Relaxed surfaces of Ba3ScSb3 (Cmce)

Miller indices refer to the conventional cell with roughly a = 21.4 Å, b = 7.4 Å, c = 14.2 Å. A slab's termination, or an adsorbate's site, needn't be the most stable one. Unless it was free, the lattice is the bulk crystal's, which may come from another functional.

A (001) slab (12 Ba, 12 Sb and 4 Sc atoms), relaxed in r2SCAN+rVV10:
28
Lattice="7.393 0 0 3.6965 10.7247 0 0 0 27.3851" pbc="T T F"
Ba 6.078 0 7.953
Sb 5.281 3.405 8.418
Ba 1.401 3.887 8.361
Ba 5.097 6.838 8.361
Sb 8.978 7.32 8.418
Sb 2.092 0 8.578
Sc 3.685 1.805 10.098
Sc 7.381 8.919 10.098
Sb 5.299 0 11.593
Sb 2.154 3.439 11.827
Sb 5.851 7.286 11.827
Ba 5.982 3.775 12.042
Ba 9.678 6.949 12.042
Ba 1.278 0 12.306
Ba 4.974 0 15.079
Ba 2.285 3.775 15.344
Ba 5.982 6.949 15.344
Sb 5.851 3.439 15.558
Sb 9.547 7.286 15.558
Sb 1.602 0 15.792
Sc 7.381 1.805 17.288
Sc 3.685 8.919 17.288
Sb 5.789 0 18.808
Sb 1.585 3.405 18.967
Ba 5.097 3.887 19.024
Ba 8.794 6.838 19.024
Sb 5.281 7.32 18.967
Ba 2.381 0 19.432

A (100) slab (12 Ba, 12 Sb and 4 Sc atoms), relaxed in r2SCAN+rVV10:
28
Lattice="7.393 0 0 0 14.2791 0 0 0 23.3985" pbc="T T F"
Ba 1.408 1.991 8.014
Ba 5.105 5.148 8.014
Ba 2.288 9.131 8.014
Ba 5.985 12.288 8.014
Sb 5.276 1.662 8.247
Sb 1.579 5.477 8.247
Sb 5.814 8.802 8.247
Sb 2.117 12.617 8.247
Sc 3.696 0 9.867
Sc 0 7.14 9.867
Sb 2.113 1.515 11.699
Ba 6.11 2.155 11.699
Ba 2.414 4.984 11.699
Sb 5.81 5.624 11.699
Sb 1.583 8.655 11.699
Ba 4.979 9.295 11.699
Ba 1.283 12.124 11.699
Sb 5.28 12.764 11.699
Sc 3.696 0 13.532
Sc 0 7.14 13.532
Sb 5.276 1.662 15.151
Sb 1.579 5.477 15.151
Sb 5.814 8.802 15.151
Sb 2.117 12.617 15.151
Ba 1.408 1.991 15.384
Ba 5.105 5.148 15.384
Ba 2.288 9.131 15.384
Ba 5.985 12.288 15.384
